Relaxed surfaces of FeNi3Co3B3 (P63mc)

Miller indices refer to the conventional cell with roughly a = 6.9 Å, c = 4.3 Å. A slab's termination, or an adsorbate's site, needn't be the most stable one. Unless it was free, the lattice is the bulk crystal's, which may come from another functional.

A (10-10) slab (12 B, 12 Co, 4 Fe and 12 Ni atoms, net moment 19.6 μB), relaxed in PBEsol:
40
Lattice="4.3384 0 0 0 6.8675 0 0 0 25.0592" pbc="T T F"
Co 2.061 3.434 7.281
Ni 0.802 1.316 7.439
Ni 0.802 5.551 7.439
B 3.242 1.892 7.62
B 3.242 4.976 7.62
Ni 3.007 0 8.122
Fe 4.306 3.434 8.443
B 1.13 0 8.83
Co 2.139 2.136 9.319
Co 2.139 4.731 9.319
Co 4.303 1.305 9.833
Co 4.303 5.562 9.833
B 3.353 3.434 10.24
Fe 2.186 0 10.552
Ni 0.826 3.434 11.025
B 1.159 1.486 11.417
B 1.159 5.382 11.417
Ni 2.991 2.158 11.78
Ni 2.991 4.709 11.78
Co 4.306 0 12.04
Co 2.137 0 13.019
Ni 0.822 2.158 13.279
Ni 0.822 4.709 13.279
B 3.328 1.486 13.642
B 3.328 5.382 13.642
Ni 2.995 3.434 14.034
Fe 0.017 0 14.508
B 1.184 3.434 14.819
Co 2.134 1.305 15.226
Co 2.134 5.562 15.226
Co 4.308 2.136 15.74
Co 4.308 4.731 15.74
B 3.299 0 16.229
Fe 2.137 3.434 16.617
Ni 0.838 0 16.937
B 1.073 1.892 17.439
B 1.073 4.976 17.439
Ni 2.971 1.316 17.62
Ni 2.971 5.551 17.62
Co 4.231 3.434 17.778

A (0001) slab (18 B, 18 Co, 6 Fe and 18 Ni atoms, net moment 29.2 μB), relaxed in PBEsol with the first 20 atoms held:
60
Lattice="6.8675 0 0 -3.4338 5.9474 0 0 0 26.1624" pbc="T T F"
Co -1.294 3.218 11.408
Co 1.294 3.218 11.408
Co 0 5.46 11.408
Fe 3.434 1.982 11.46
Ni 1.292 0.746 12.252
Ni 5.576 0.746 12.252
Ni 3.434 4.456 12.252
B 0 2.25 12.585
B -1.485 4.822 12.585
B 1.485 4.822 12.585
Co 3.434 0.488 13.578
Co 2.139 2.73 13.578
Co 4.728 2.73 13.578
Fe 0 3.965 13.629
Ni 0 1.491 14.422
Ni -2.142 5.202 14.422
Ni 2.142 5.202 14.422
B 1.948 1.125 14.754
B 4.919 1.125 14.754
B 3.434 3.698 14.754
Co -1.258 3.238 7.111
Co 1.258 3.238 7.111
Co 0 5.418 7.111
Fe 3.434 1.982 7.278
Ni 1.313 0.758 7.999
Ni 5.555 0.758 7.999
Ni 3.434 4.431 7.999
B 0 2.231 8.197
B -1.502 4.832 8.197
B 1.502 4.832 8.197
Co 3.434 0.482 9.226
Co 2.134 2.733 9.226
Co 4.733 2.733 9.226
Fe 0 3.965 9.307
Ni 0 1.508 10.086
Ni -2.128 5.193 10.086
Ni 2.128 5.193 10.086
B 1.944 1.122 10.409
B 4.924 1.122 10.409
B 3.434 3.703 10.409
Co -1.305 3.211 15.746
Co 1.305 3.211 15.746
Co 0 5.472 15.746
Fe 3.434 1.982 15.837
Ni 1.293 0.747 16.58
Ni 5.574 0.747 16.58
Ni 3.434 4.454 16.58
B 0 2.25 16.914
B -1.485 4.823 16.914
B 1.485 4.823 16.914
Fe 0 3.965 17.906
Co 3.434 0.442 17.962
Co 2.099 2.753 17.962
Co 4.768 2.753 17.962
Ni 0 1.542 18.723
Ni -2.098 5.176 18.723
Ni 2.098 5.176 18.723
B 1.878 1.084 18.83
B 4.99 1.084 18.83
B 3.434 3.779 18.83

A (10-11) slab (18 B, 18 Co, 6 Fe and 18 Ni atoms, net moment 29.3 μB), relaxed in PBEsol with the first 20 atoms held:
60
Lattice="6.8675 0 0 3.4338 7.3616 0 0 0 23.7138" pbc="T T F"
Co 6.868 0.678 10.575
Ni 3.434 1.987 10.665
Co 2.139 4.162 10.719
Co 4.728 4.162 10.719
Ni 6.868 5.66 10.671
B 4.919 6.152 10.723
B 8.816 6.152 10.723
B 1.485 1.886 11.15
B 5.382 1.886 11.15
Fe 6.868 3.194 11.488
Ni 2.142 0.179 11.984
Ni 4.725 0.179 11.984
Fe 3.434 6.074 12.072
B 3.434 4.074 12.239
Co 5.573 5.046 12.759
Co 8.162 5.046 12.759
Co 6.868 1.168 12.902
Ni 2.142 2.662 12.857
Ni 4.725 2.662 12.857
B 6.868 6.521 13.139
Co 3.434 5.453 7.165
Co 2.066 1.539 7.261
Co 4.802 1.539 7.261
Ni 6.868 3.066 7.32
B 1.911 3.524 7.332
B 4.956 3.524 7.332
Ni 6.868 6.91 7.479
B 4.884 6.775 7.571
B 8.851 6.775 7.571
Fe 6.868 0.676 8.009
Ni 5.576 5.03 8.403
Ni 8.159 5.03 8.403
Fe 3.434 3.502 8.537
B 3.434 1.476 8.686
Co 1.311 2.503 9.263
Co 5.557 2.503 9.263
Ni 2.093 0.128 9.401
Ni 4.774 0.128 9.401
Co 3.434 5.959 9.41
B 6.868 3.983 9.587
Co 6.868 3.262 14.038
Ni 3.434 0.879 14.184
B 1.479 1.365 14.246
B 5.389 1.365 14.246
Ni 3.434 4.488 14.156
Co 4.668 6.724 14.214
Co 9.067 6.724 14.214
B 5.381 4.473 14.681
B 8.355 4.473 14.681
Fe 6.868 5.835 15.008
Ni 2.122 2.743 15.532
Ni 4.746 2.743 15.532
Fe 6.868 1.35 15.561
B 3.434 6.789 16.006
Co 2.045 0.256 16.179
Co 4.822 0.256 16.179
Co 6.868 3.893 16.239
B 3.434 1.568 16.328
Ni 4.692 5.277 16.275
Ni 9.043 5.277 16.275

A (11-20) slab (18 B, 18 Co, 6 Fe and 18 Ni atoms, net moment 29.8 μB), relaxed in PBEsol with the first 20 atoms held:
60
Lattice="4.3384 0 0 0 11.8949 0 0 0 23.1496" pbc="T T F"
Co 2.128 2.73 10.506
Ni 2.972 5.202 10.504
Ni 0.803 6.693 10.504
Co 4.297 9.165 10.506
B 3.304 1.125 10.697
B 1.135 10.77 10.697
B 1.135 4.822 11.161
B 3.304 7.072 11.161
Ni 0.803 0.746 11.354
Co 4.297 3.218 11.351
Co 2.128 8.677 11.351
Ni 2.972 11.149 11.354
Ni 2.972 1.491 12.646
B 1.135 2.25 12.646
Fe 2.179 3.965 12.646
Co 4.297 5.46 12.646
Co 2.128 6.435 12.646
Fe 0.01 7.93 12.646
B 3.304 9.645 12.646
Ni 0.803 10.403 12.646
Ni 0.796 0.758 7.236
Co 4.237 3.18 7.222
Co 2.068 8.714 7.222
Ni 2.965 11.136 7.236
B 1.213 4.651 7.316
B 3.382 7.244 7.316
B 3.152 1.222 7.516
B 0.982 10.672 7.516
Ni 3.02 5.271 7.819
Ni 0.851 6.624 7.819
Co 2.051 2.806 7.944
Co 4.22 9.089 7.944
Co 2.139 0.509 9.214
Fe 4.314 1.968 9.198
B 3.29 3.733 9.182
Ni 0.765 4.506 9.233
Ni 2.935 7.389 9.233
B 1.121 8.162 9.182
Fe 2.145 9.927 9.198
Co 4.308 11.385 9.214
Ni 0.784 0.743 13.876
Co 4.294 3.198 13.93
Co 2.125 8.697 13.93
Ni 2.953 11.152 13.876
B 1.131 4.828 14.135
B 3.3 7.067 14.135
B 3.322 1.12 14.635
B 1.153 10.775 14.635
Ni 2.97 5.19 14.791
Ni 0.801 6.705 14.791
Co 2.126 2.715 14.863
Co 4.295 9.18 14.863
Co 2.001 0.428 15.936
Co 4.17 11.467 15.936
Fe 0.077 1.995 16.047
B 3.359 3.698 15.966
Ni 0.834 4.429 16.003
Ni 3.003 7.466 16.003
B 1.19 8.197 15.966
Fe 2.246 9.9 16.047

A (21-30) slab (30 B, 30 Co, 10 Fe and 30 Ni atoms, net moment 49.1 μB), relaxed in PBEsol with the first 39 atoms held:
100
Lattice="4.3384 0 0 0 18.1697 0 0 0 26.2182" pbc="T T F"
B 1.135 11.505 10.986
Co 4.297 9.893 11.101
Fe 0.01 2.596 11.188
Ni 0.803 13.467 11.277
Co 2.128 1.128 11.47
Ni 0.803 7.466 11.566
Ni 2.972 12.002 11.559
Co 4.297 0.17 11.655
Ni 2.972 6.001 11.848
Fe 2.179 16.872 11.937
Co 2.128 9.574 12.023
B 3.304 7.962 12.139
Co 2.128 3.574 12.318
B 1.135 15.188 12.261
Ni 2.972 14.443 12.404
B 1.135 5.753 12.564
B 3.304 2.034 12.808
Ni 0.803 11.514 12.968
Co 4.297 4.213 13.055
B 3.304 10.769 13.111
B 1.135 17.995 13.233
Co 4.297 16.383 13.349
Fe 0.01 9.085 13.436
Ni 0.803 1.786 13.525
Co 2.128 7.617 13.718
Ni 2.972 0.321 13.807
Ni 0.803 13.955 13.814
Co 4.297 6.659 13.902
Ni 2.972 12.49 14.096
Fe 2.179 5.191 14.185
Co 2.128 16.063 14.271
B 3.304 14.451 14.387
B 1.135 3.507 14.509
Co 2.128 10.063 14.565
Ni 2.972 2.762 14.652
B 1.135 12.242 14.812
B 3.304 8.523 15.056
Ni 0.803 18.003 15.216
Co 4.297 10.702 15.303
Ni 0.828 12.558 7.276
Ni 2.966 11.095 7.525
B 3.233 13.047 7.599
Co 2.071 14.656 7.76
B 0.984 10.703 7.873
Co 2.053 8.779 7.972
B 3.383 7.369 8.336
Co 4.206 9.279 8.614
B 3.245 16.032 8.591
Ni 0.8 16.639 8.567
B 1.225 4.847 8.821
Fe 4.307 14.287 8.845
Ni 0.85 6.863 8.947
Co 4.241 3.406 9.013
Ni 3.021 5.55 9.204
Co 2.13 12.792 9.292
Ni 0.805 1.063 9.409
Co 4.294 11.802 9.413
Ni 3.003 17.723 9.627
B 3.186 1.554 9.669
Fe 2.133 10.357 9.684
Co 2.059 3.168 9.793
B 1.117 8.633 9.996
Co 2.125 15.26 10.09
Ni 2.932 7.888 10.194
B 1.126 17.472 10.29
B 3.337 13.733 10.55
Ni 0.772 5.078 10.734
B 3.299 4.307 10.837
Co 4.288 15.89 10.821
B 3.318 17.254 15.335
B 1.132 6.322 15.485
Co 4.295 4.686 15.59
Fe 0.002 15.587 15.692
Ni 0.811 8.287 15.766
Co 2.112 14.106 15.938
Ni 0.783 2.265 16
Ni 2.97 6.808 16.058
Co 4.287 13.157 16.137
Ni 2.958 0.801 16.275
Fe 2.133 11.644 16.524
Co 2.127 4.386 16.596
B 3.323 2.776 16.674
Ni 2.962 9.281 16.829
B 1.078 9.925 16.817
Co 2.134 16.58 16.789
B 1.157 0.587 17.093
B 3.28 15.005 17.304
Ni 0.835 6.285 17.395
B 3.358 5.562 17.491
Co 4.226 11.266 17.634
Co 4.306 17.235 17.613
B 1.066 12.83 17.814
Fe 0.075 3.904 17.895
Ni 0.809 14.784 17.981
Co 2 2.348 18.081
Co 4.167 1.507 18.242
Ni 2.956 13.306 18.192
Fe 2.24 18.162 18.642
B 1.182 16.463 18.891
Ni 3.016 15.797 19.042
